Relaxed structures from a DFT study of Y on B's site at the intrinsic stacking fault on (111) in BN (F-43m)

They can include metastable forms and reference structures, such as a clean host or a free molecule. Learned potentials proposed many of the starting structures, and made any amorphous part.

A guest at one site (B131N132Y), relaxed in r2SCAN:
264
Lattice="7.6573 -4.4209 0 0 8.8419 0 0 0 22.9619" pbc="T T T"
N 6.38 -2.21 1.527
N 0.003 0.001 1.522
N 2.553 0 1.528
N 5.102 0.001 1.522
N 1.277 2.21 1.528
N 3.828 2.21 1.528
N 6.382 2.211 1.527
N -0.001 4.421 1.527
N 2.553 4.418 1.522
N 5.106 4.421 1.527
N 1.277 6.63 1.527
N 3.829 6.63 1.527
B 5.105 -2.948 2.046
B 1.277 -0.736 2.044
B 3.829 -0.736 2.044
B 6.375 -0.733 2.04
B 0.001 1.473 2.044
B 2.553 1.473 2.048
B 5.104 1.473 2.044
B 1.277 3.683 2.044
B 3.829 3.683 2.044
B 6.388 3.687 2.04
B 0 5.894 2.046
B 2.553 5.887 2.04
N 5.105 -2.948 3.607
N 1.279 -0.739 3.602
N 3.827 -0.739 3.602
N 6.368 -0.73 3.592
N 0 1.476 3.602
N 2.553 1.473 3.612
N 5.105 1.476 3.602
N 1.274 3.683 3.602
N 3.831 3.683 3.602
N 6.394 3.691 3.592
N 0 5.894 3.607
N 2.553 5.879 3.592
B 6.387 -3.679 4.122
B 5.098 -1.472 4.122
B 7.636 -1.462 4.101
B 1.277 0.737 4.128
B 3.828 0.737 4.128
B 6.376 0.742 4.122
B 2.553 2.946 4.128
B 5.126 2.959 4.101
B 1.275 5.15 4.122
B 3.831 5.15 4.122
B 2.553 7.344 4.101
B 0.008 7.37 4.122
N 7.611 -1.447 5.631
N 5.151 2.974 5.631
N 2.553 7.315 5.631
N 6.389 -3.672 5.688
N 5.091 -1.473 5.688
N 1.274 0.735 5.698
N 3.832 0.735 5.698
N 6.373 0.749 5.688
N 2.553 2.95 5.698
N 1.27 5.144 5.688
N 3.835 5.144 5.688
N 0.015 7.369 5.688
B 6.357 -2.197 6.203
B 2.553 -0.088 6.171
B 0.007 0.004 6.214
B 5.098 0.004 6.214
B 7.633 0.014 6.203
B 6.405 2.224 6.203
B 1.2 2.254 6.171
B 3.905 2.254 6.171
B 2.553 4.413 6.214
B 5.129 4.434 6.203
B 1.277 6.603 6.203
B 3.829 6.603 6.203
N 2.553 -0.376 7.645
N 0.951 2.398 7.645
N 4.155 2.398 7.645
N 6.312 -2.189 7.787
N 0.021 0.012 7.781
N 5.084 0.012 7.781
N 7.604 0.049 7.787
N 6.451 2.232 7.787
N 2.553 4.396 7.781
N 5.158 4.47 7.787
N 1.26 6.56 7.787
N 3.845 6.56 7.787
B 5.105 -2.948 8.311
B 7.576 -2.901 8.284
B 3.829 -0.831 8.284
B 6.351 -0.719 8.314
Y 2.553 1.473 8.341
B 5.187 1.52 8.284
B 1.195 3.731 8.284
B 3.91 3.731 8.284
B 6.412 3.702 8.314
B 0 5.894 8.311
B 2.553 5.859 8.314
B 1.276 8.011 8.284
N 5.105 -2.948 9.89
N 1.29 -0.738 9.89
N 3.816 -0.738 9.89
N 6.371 -0.731 9.887
N 0.006 1.485 9.89
N 5.099 1.485 9.89
N 1.269 3.673 9.89
N 3.836 3.673 9.89
N 6.392 3.69 9.887
N 0 5.894 9.89
N 2.553 5.882 9.887
N 2.553 1.473 10.311
B 6.383 -3.68 10.418
B 5.101 -1.474 10.418
B 7.652 -1.471 10.422
B 6.38 0.74 10.418
B 5.111 2.95 10.422
B 1.274 5.154 10.418
B 3.831 5.154 10.418
B 0.005 7.367 10.418
B 2.553 7.361 10.422
B 1.265 0.73 10.526
B 3.84 0.73 10.526
B 2.553 2.96 10.526
N 2.553 -1.472 12.006
N 5.108 -1.477 12
N 6.386 0.736 12
N 0.002 2.946 12.006
N 5.103 2.946 12.006
N 7.655 2.944 12
N 1.275 5.161 12
N 3.831 5.161 12
N 6.377 5.157 12
N 1.24 0.715 12.075
N 3.865 0.715 12.075
N 2.553 2.989 12.075
B 5.105 -2.948 12.526
B 6.383 -0.738 12.528
B 6.379 3.683 12.528
B 0 5.894 12.526
B 2.553 5.897 12.528
B 7.643 -2.95 12.555
B 3.839 -0.748 12.555
B 2.553 1.473 12.573
B 5.12 1.471 12.555
B 1.272 3.698 12.555
B 3.834 3.698 12.555
B 1.267 8.093 12.555
N 5.105 -2.948 14.103
N 7.65 -2.944 14.119
N 3.829 -0.745 14.119
N 6.379 -0.736 14.105
N 2.553 1.473 14.128
N 5.113 1.477 14.119
N 1.269 3.688 14.119
N 3.836 3.688 14.119
N 6.384 3.685 14.105
N 0 5.894 14.103
N 2.553 5.892 14.105
N 1.276 8.097 14.119
B 5.106 -1.476 14.631
B 7.652 -1.471 14.636
B 1.273 0.735 14.639
B 3.832 0.735 14.639
B 6.384 0.737 14.631
B 5.11 2.95 14.636
B 2.553 2.951 14.639
B 1.275 5.159 14.631
B 3.831 5.159 14.631
B 6.379 5.158 14.631
B -0.001 7.365 14.631
B 2.553 7.362 14.636
N 5.107 -1.475 16.189
N 7.656 -1.473 16.191
N 1.275 0.736 16.192
N 3.831 0.736 16.192
N 6.383 0.736 16.189
N 2.553 2.949 16.192
N 5.107 2.948 16.191
N 7.656 2.946 16.189
N 1.276 5.16 16.189
N 3.829 5.16 16.189
N 6.379 5.157 16.189
N 2.553 7.366 16.191
B 3.83 -2.211 16.708
B 6.381 -2.211 16.708
B 2.553 -0.001 16.708
B 5.107 -0.001 16.708
B 1.275 2.211 16.708
B 3.83 2.211 16.708
B 6.382 2.21 16.708
B 0.001 4.421 16.708
B 2.553 4.423 16.708
B 5.105 4.421 16.708
B 7.656 4.42 16.708
B 1.276 6.631 16.708
N 3.829 -2.211 18.265
N 6.381 -2.211 18.265
N 2.553 -0.001 18.265
N 5.106 -0.001 18.265
N 1.276 2.21 18.265
N 3.829 2.21 18.265
N 6.381 2.21 18.265
N 0.001 4.421 18.265
N 2.553 4.422 18.265
N 5.105 4.421 18.265
N 1.276 6.631 18.265
N -0.001 8.841 18.265
B 5.105 -2.948 18.783
B 1.276 -0.737 18.782
B 3.829 -0.737 18.782
B 6.382 -0.737 18.782
B 0 1.473 18.782
B 2.553 1.473 18.782
B 5.105 1.473 18.782
B 1.277 3.684 18.782
B 3.829 3.684 18.782
B 6.381 3.684 18.782
B 0 5.894 18.783
B 2.553 5.895 18.782
N 5.105 -2.948 20.339
N 1.276 -0.737 20.339
N 3.829 -0.737 20.339
N 6.382 -0.737 20.34
N 0 1.473 20.339
N 2.553 1.473 20.338
N 5.105 1.473 20.339
N 1.277 3.684 20.339
N 3.829 3.684 20.339
N 6.381 3.684 20.34
N 0 5.894 20.339
N 2.553 5.895 20.34
B 6.381 -3.684 20.857
B 2.553 -1.474 20.857
B 5.105 -1.474 20.857
B 1.277 0.737 20.856
B 3.829 0.737 20.856
B 6.381 0.737 20.857
B 0 2.947 20.857
B 2.553 2.947 20.856
B 5.105 2.947 20.857
B 1.276 5.158 20.857
B 3.829 5.158 20.857
B 0 7.368 20.857
N 6.381 -3.684 22.414
N 2.553 -1.474 22.415
N 5.105 -1.474 22.414
N 1.277 0.737 22.413
N 3.828 0.737 22.413
N 6.381 0.737 22.414
N 0 2.947 22.415
N 2.553 2.946 22.413
N 5.105 2.947 22.415
N 1.276 5.157 22.414
N 3.829 5.157 22.414
N 0 7.368 22.414
B 3.829 -2.211 22.932
B 6.381 -2.211 22.932
B 0.002 0 22.93
B 2.553 0 22.932
B 5.104 0 22.93
B 1.277 2.21 22.932
B 3.828 2.21 22.932
B 6.382 2.21 22.932
B 0 4.421 22.932
B 2.553 4.419 22.93
B 5.105 4.421 22.932
B 1.276 6.631 22.932

A guest at one site (B131N132Y), relaxed in r2SCAN:
264
Lattice="7.6573 -4.4209 0 0 8.8419 0 0 0 22.9619" pbc="T T T"
N 2.553 -0.372 1.392
N 0.955 2.396 1.392
N 4.15 2.396 1.392
N 6.313 -2.19 1.534
N 0.021 0.011 1.527
N 5.085 0.011 1.527
N 7.605 0.048 1.534
N 6.45 2.231 1.534
N 2.553 4.397 1.527
N 5.158 4.469 1.534
N 1.26 6.561 1.534
N 3.845 6.561 1.534
B 7.577 -2.902 2.03
B 3.829 -0.83 2.03
B 5.186 1.519 2.03
B 1.196 3.73 2.03
B 3.909 3.73 2.03
B 1.276 8.012 2.03
B 5.105 -2.948 2.059
B 6.351 -0.72 2.06
Y 2.553 1.473 2.107
B 6.411 3.701 2.06
B 0 5.894 2.059
B 2.553 5.859 2.06
N 5.105 -2.948 3.64
N 1.29 -0.737 3.637
N 3.816 -0.737 3.637
N 6.372 -0.732 3.634
N 0.007 1.484 3.637
N 5.099 1.484 3.637
N 1.27 3.672 3.637
N 3.835 3.672 3.637
N 6.391 3.689 3.634
N 0 5.894 3.64
N 2.553 5.883 3.634
N 2.553 1.473 4.077
B 6.383 -3.683 4.162
B 5.103 -1.473 4.162
B 7.653 -1.471 4.162
B 6.379 0.738 4.162
B 5.11 2.95 4.162
B 1.276 5.155 4.162
B 3.829 5.155 4.162
B 0.003 7.369 4.162
B 2.553 7.362 4.162
B 1.265 0.73 4.275
B 3.84 0.73 4.275
B 2.553 2.96 4.275
N 5.108 -1.476 5.733
N 6.384 0.734 5.733
N -0.001 2.947 5.733
N 5.106 2.947 5.733
N 7.654 2.945 5.733
N 1.277 5.161 5.733
N 3.829 5.161 5.733
N 6.378 5.155 5.733
N 2.553 7.367 5.733
N 1.237 0.714 5.808
N 3.868 0.714 5.808
N 2.553 2.992 5.808
B 3.832 -2.21 6.252
B 6.381 -2.214 6.252
B 2.553 -0.012 6.289
B 5.124 -0.011 6.286
B 1.267 2.216 6.289
B 3.839 2.216 6.288
B 6.382 2.207 6.252
B 0.003 4.422 6.252
B 2.553 4.442 6.286
B 5.103 4.422 6.252
B 7.639 4.41 6.286
B 1.274 6.632 6.252
N 3.83 -2.209 7.817
N 6.382 -2.213 7.817
N 2.553 -0.005 7.835
N 5.118 -0.008 7.837
N 1.272 2.213 7.835
N 3.833 2.213 7.835
N 6.38 2.208 7.817
N 0.002 4.421 7.817
N 2.553 4.436 7.837
N 5.103 4.421 7.817
N 7.645 4.413 7.837
N 1.275 6.633 7.817
B 7.652 -2.95 8.346
B 5.105 -2.948 8.336
B 3.834 -0.741 8.346
B 6.387 -0.741 8.344
B 2.553 1.473 8.348
B 5.11 1.471 8.346
B 1.276 3.689 8.346
B 3.829 3.689 8.346
B 6.376 3.68 8.344
B 0 5.894 8.336
B 2.553 5.901 8.344
B 1.272 8.101 8.346
N 5.105 -2.948 9.896
N 7.656 -2.949 9.901
N 3.831 -0.739 9.901
N 6.385 -0.74 9.901
N 2.553 1.473 9.901
N 5.107 1.472 9.901
N 1.276 3.686 9.901
N 3.829 3.686 9.901
N 6.377 3.681 9.901
N 0 5.894 9.896
N 2.553 5.899 9.901
N 1.275 8.103 9.901
B 2.553 -1.473 10.424
B 5.107 -1.475 10.422
B 1.275 0.736 10.423
B 3.83 0.736 10.423
B 6.383 0.735 10.422
B 0.001 2.947 10.424
B 2.553 2.948 10.423
B 5.104 2.947 10.424
B 7.656 2.946 10.422
B 1.276 5.159 10.422
B 3.829 5.159 10.422
B 6.38 5.156 10.422
N 2.553 -1.473 11.992
N 5.106 -1.475 11.991
N 1.276 0.736 11.991
N 3.829 0.736 11.991
N 6.382 0.736 11.991
N 0.001 2.947 11.992
N 2.553 2.947 11.991
N 5.105 2.947 11.992
N 1.276 5.158 11.991
N 3.829 5.158 11.991
N 6.381 5.157 11.991
N 0 7.367 11.991
B 5.105 -2.948 12.517
B 1.276 -0.737 12.517
B 3.829 -0.737 12.517
B 6.382 -0.738 12.517
B 0 1.473 12.517
B 2.553 1.473 12.516
B 5.105 1.473 12.517
B 1.277 3.684 12.517
B 3.829 3.684 12.517
B 6.381 3.683 12.517
B 0 5.894 12.517
B 2.553 5.895 12.517
N 5.105 -2.948 14.085
N 1.276 -0.737 14.085
N 3.829 -0.737 14.085
N 6.381 -0.737 14.085
N 0 1.473 14.085
N 2.553 1.473 14.084
N 5.105 1.473 14.085
N 1.277 3.684 14.085
N 3.829 3.684 14.085
N 6.381 3.684 14.085
N 0 5.894 14.085
N 2.553 5.894 14.085
B 6.381 -3.684 14.606
B 2.553 -1.474 14.606
B 5.105 -1.474 14.606
B 1.277 0.737 14.605
B 3.829 0.737 14.605
B 6.381 0.736 14.606
B 0 2.947 14.606
B 2.553 2.947 14.605
B 5.105 2.947 14.606
B 1.276 5.157 14.606
B 3.829 5.157 14.606
B 0 7.368 14.606
N 6.381 -3.684 16.161
N 2.553 -1.474 16.162
N 5.105 -1.474 16.161
N 1.277 0.737 16.16
N 3.828 0.737 16.16
N 6.381 0.737 16.161
N 0 2.947 16.162
N 2.553 2.946 16.16
N 5.105 2.947 16.162
N 1.276 5.157 16.161
N 3.829 5.157 16.161
N 0 7.368 16.161
B 3.829 -2.211 16.679
B 6.381 -2.211 16.679
B 0.001 0 16.677
B 2.553 0 16.679
B 5.104 0 16.677
B 1.277 2.21 16.679
B 3.828 2.21 16.679
B 6.382 2.21 16.679
B 0 4.421 16.679
B 2.553 4.419 16.677
B 5.105 4.421 16.679
B 1.276 6.631 16.679
N 6.38 -2.21 18.236
N 0.003 0.001 18.232
N 2.553 0 18.237
N 5.102 0.001 18.232
N 1.277 2.21 18.237
N 3.828 2.21 18.237
N 6.382 2.211 18.236
N -0.001 4.421 18.236
N 2.553 4.417 18.232
N 5.106 4.421 18.236
N 1.276 6.63 18.236
N 3.829 6.63 18.236
B 6.375 -0.734 18.75
B 6.387 3.687 18.75
B 2.553 5.887 18.75
B 5.105 -2.948 18.755
B 1.277 -0.737 18.753
B 3.828 -0.737 18.753
B 0.001 1.473 18.753
B 2.553 1.473 18.757
B 5.104 1.473 18.753
B 1.277 3.683 18.753
B 3.829 3.683 18.753
B 0 5.894 18.755
N 5.105 -2.948 20.316
N 1.279 -0.739 20.31
N 3.827 -0.739 20.31
N 6.368 -0.73 20.301
N 0 1.476 20.31
N 2.553 1.473 20.32
N 5.105 1.476 20.31
N 1.274 3.683 20.31
N 3.831 3.683 20.31
N 6.394 3.691 20.301
N 0 5.894 20.316
N 2.553 5.879 20.301
B 6.387 -3.679 20.831
B 5.098 -1.472 20.831
B 7.637 -1.462 20.811
B 1.277 0.737 20.836
B 3.828 0.737 20.836
B 6.376 0.742 20.831
B 2.553 2.946 20.836
B 5.126 2.959 20.811
B 1.275 5.15 20.831
B 3.831 5.15 20.831
B 2.553 7.344 20.811
B 0.008 7.37 20.831
N 7.612 -1.448 22.341
N 5.151 2.973 22.341
N 2.553 7.315 22.341
N 6.389 -3.673 22.396
N 5.091 -1.473 22.396
N 1.274 0.735 22.405
N 3.832 0.735 22.405
N 6.373 0.748 22.396
N 2.553 2.95 22.405
N 1.27 5.145 22.396
N 3.835 5.145 22.396
N 0.015 7.369 22.396
B 6.358 -2.197 22.911
B 2.553 -0.086 22.88
B 0.007 0.004 22.922
B 5.098 0.004 22.922
B 7.634 0.013 22.911
B 6.405 2.224 22.911
B 1.202 2.253 22.88
B 3.903 2.253 22.88
B 2.553 4.412 22.922
B 5.129 4.434 22.911
B 1.277 6.603 22.911
B 3.829 6.603 22.911

A guest at one site (B131N132Y), relaxed in r2SCAN:
264
Lattice="7.6573 -4.4209 0 0 8.8419 0 0 0 22.9619" pbc="T T T"
Y 0.001 0 0.023
N 3.819 -2.205 1.55
N 3.839 2.216 1.55
N 0.001 4.41 1.55
N 6.375 -2.222 1.553
N 2.546 0.011 1.553
N 5.105 0 1.556
N 1.283 2.199 1.553
N 6.395 2.211 1.553
N 2.553 4.421 1.556
N 5.112 4.432 1.553
N 1.264 6.632 1.553
N 0.001 0 1.993
B 5.1 -2.944 2.078
B 3.827 -0.735 2.078
B 6.381 -0.739 2.078
B 2.558 1.477 2.078
B 5.108 1.475 2.078
B 1.277 3.681 2.078
B 3.831 3.686 2.078
B 0.001 5.889 2.078
B 2.55 5.896 2.078
B 1.288 -0.743 2.191
B 0.001 1.487 2.191
B 6.37 3.678 2.191
N 5.104 -2.947 3.649
N 3.832 -0.739 3.649
N 6.382 -0.733 3.649
N 2.554 1.474 3.649
N 5.102 1.472 3.649
N 1.276 3.688 3.649
N 3.826 3.682 3.649
N 0.001 5.894 3.649
N 2.556 5.893 3.649
N 1.316 -0.759 3.724
N 0.001 1.519 3.724
N 6.343 3.662 3.724
B 6.372 -3.678 4.205
B 2.571 -1.484 4.202
B 5.108 -1.472 4.168
B 1.286 0.742 4.205
B 3.83 0.734 4.168
B 6.379 0.738 4.168
B 2.551 2.949 4.168
B 5.087 2.937 4.202
B 0.001 2.969 4.202
B 1.279 5.159 4.168
B 3.829 5.155 4.168
B 0.001 7.357 4.204
N 5.108 -1.473 5.733
N 3.828 0.735 5.733
N 6.38 0.739 5.733
N 2.551 2.948 5.733
N 1.278 5.16 5.733
N 3.83 5.156 5.733
N 6.377 -3.682 5.751
N 2.566 -1.481 5.753
N 1.281 0.739 5.751
N 5.092 2.94 5.753
N 0.001 2.962 5.753
N 0.001 7.363 5.751
B 3.835 -2.214 6.261
B 6.381 -2.205 6.262
B 0.001 0 6.264
B 2.558 -0.002 6.262
B 5.105 0 6.252
B 1.277 2.216 6.262
B 3.823 2.207 6.261
B 6.377 2.207 6.262
B 0.001 4.428 6.261
B 2.553 4.421 6.252
B 5.1 4.419 6.262
B 1.282 6.628 6.262
N 3.833 -2.213 7.818
N 6.381 -2.208 7.818
N 0.001 0 7.818
N 2.555 -0.001 7.818
N 5.105 0 7.813
N 1.277 2.213 7.818
N 3.825 2.208 7.818
N 6.38 2.209 7.818
N 0.001 4.426 7.818
N 2.553 4.421 7.813
N 5.103 4.42 7.818
N 1.278 6.63 7.818
B 5.106 -2.948 8.336
B 1.278 -0.737 8.334
B 3.831 -0.738 8.333
B 6.382 -0.735 8.333
B 0.001 1.475 8.334
B 2.552 1.473 8.336
B 5.104 1.473 8.333
B 1.277 3.686 8.333
B 3.827 3.683 8.333
B 6.38 3.683 8.334
B 0.001 5.895 8.336
B 2.555 5.894 8.333
N 5.106 -2.948 9.891
N 1.277 -0.737 9.891
N 3.83 -0.737 9.89
N 6.382 -0.736 9.89
N 0.001 1.474 9.891
N 2.552 1.473 9.891
N 5.105 1.473 9.89
N 1.277 3.685 9.89
N 3.828 3.684 9.89
N 6.381 3.684 9.891
N 0.001 5.895 9.891
N 2.554 5.894 9.89
B 6.382 -3.684 10.413
B 2.554 -1.474 10.412
B 5.106 -1.474 10.413
B 1.277 0.737 10.413
B 3.829 0.737 10.413
B 6.381 0.737 10.413
B 0.001 2.948 10.412
B 2.553 2.947 10.413
B 5.105 2.947 10.412
B 1.277 5.158 10.413
B 3.829 5.157 10.413
B 0.001 7.368 10.413
N 6.382 -3.684 11.982
N 2.553 -1.474 11.981
N 5.106 -1.474 11.982
N 1.277 0.737 11.982
N 3.829 0.737 11.982
N 6.382 0.737 11.982
N 0.001 2.948 11.981
N 2.553 2.947 11.982
N 5.105 2.947 11.981
N 1.277 5.158 11.982
N 3.829 5.158 11.982
N 0.001 7.368 11.982
B 5.105 -2.947 12.507
B 1.277 -0.737 12.507
B 3.829 -0.737 12.507
B 6.382 -0.737 12.507
B 0.001 1.473 12.507
B 2.553 1.474 12.507
B 5.105 1.474 12.507
B 1.277 3.684 12.507
B 3.829 3.684 12.507
B 6.382 3.684 12.507
B 0.001 5.895 12.507
B 2.553 5.895 12.507
N 5.105 -2.947 14.076
N 1.276 -0.736 14.074
N 3.829 -0.737 14.075
N 6.382 -0.737 14.075
N 0.001 1.473 14.074
N 2.553 1.474 14.076
N 5.106 1.474 14.075
N 1.277 3.684 14.075
N 3.829 3.684 14.075
N 6.382 3.685 14.074
N 0.001 5.895 14.076
N 2.553 5.895 14.075
B 6.382 -3.684 14.596
B 2.552 -1.473 14.594
B 5.105 -1.473 14.596
B 1.276 0.737 14.596
B 3.83 0.737 14.596
B 6.381 0.737 14.596
B 0.001 2.946 14.594
B 2.553 2.948 14.596
B 5.107 2.948 14.594
B 1.277 5.158 14.596
B 3.829 5.158 14.596
B 0.001 7.369 14.596
N 2.55 -1.472 16.148
N 0.001 2.944 16.148
N 5.108 2.949 16.148
N 6.382 -3.684 16.153
N 5.104 -1.473 16.152
N 1.276 0.737 16.153
N 3.83 0.737 16.152
N 6.382 0.736 16.152
N 2.554 2.948 16.152
N 1.277 5.157 16.152
N 3.828 5.158 16.152
N 0.001 7.369 16.153
B 3.823 -2.207 16.666
B 6.382 -2.211 16.669
B 0.001 0 16.673
B 2.552 0 16.669
B 5.105 0 16.671
B 1.276 2.21 16.669
B 3.835 2.214 16.666
B 6.382 2.211 16.669
B 0.001 4.414 16.666
B 2.553 4.421 16.671
B 5.106 4.421 16.669
B 1.276 6.632 16.669
N 3.816 -2.203 18.217
N 6.379 -2.212 18.226
N 0.001 0 18.236
N 2.553 0.003 18.226
N 5.105 0 18.232
N 1.279 2.209 18.226
N 3.842 2.218 18.217
N 6.384 2.209 18.226
N 0.001 4.406 18.217
N 2.553 4.421 18.232
N 5.105 4.424 18.226
N 1.274 6.63 18.226
B 5.085 -2.935 18.727
B 3.824 -0.731 18.747
B 6.38 -0.744 18.747
B 2.574 1.486 18.727
B 5.113 1.476 18.747
B 1.279 3.677 18.747
B 3.835 3.69 18.747
B 0.001 5.871 18.727
B 2.546 5.897 18.747
B 1.276 -0.736 18.752
B 0.001 1.473 18.752
B 6.382 3.685 18.752
N 5.06 -2.921 20.257
N 1.28 -0.738 20.321
N 3.821 -0.725 20.312
N 6.375 -0.75 20.312
N 0.001 1.477 20.321
N 2.598 1.5 20.257
N 5.12 1.475 20.312
N 1.283 3.671 20.312
N 3.837 3.696 20.312
N 6.379 3.682 20.321
N 0.001 5.842 20.257
N 2.539 5.896 20.312
B 6.308 -3.641 20.796
B 2.546 -1.47 20.838
B 5.081 -1.46 20.827
B 6.382 0.709 20.827
B 1.351 0.78 20.796
B 3.853 0.751 20.827
B 0.001 2.939 20.838
B 2.577 2.961 20.827
B 5.112 2.951 20.838
B 1.277 5.13 20.827
B 3.805 5.172 20.827
B 0.001 7.283 20.796
N 6.06 -3.498 22.269
N 1.598 0.923 22.269
N 0.001 6.997 22.269
N 2.532 -1.462 22.405
N 5.053 -1.425 22.412
N 6.365 0.667 22.412
N 3.898 0.758 22.412
N 0.001 2.924 22.405
N 2.605 2.996 22.412
N 5.126 2.959 22.405
N 1.293 5.088 22.412
N 3.761 5.179 22.412
B 3.799 -2.193 22.938
B 6.302 -2.164 22.907
B 2.633 0.046 22.907
B 5.105 0 22.937
B 6.381 2.118 22.907
B 3.859 2.228 22.938
B 1.357 2.257 22.907
B 0.001 4.386 22.938
B 2.553 4.421 22.937
B 5.025 4.467 22.907
B 1.277 6.539 22.907
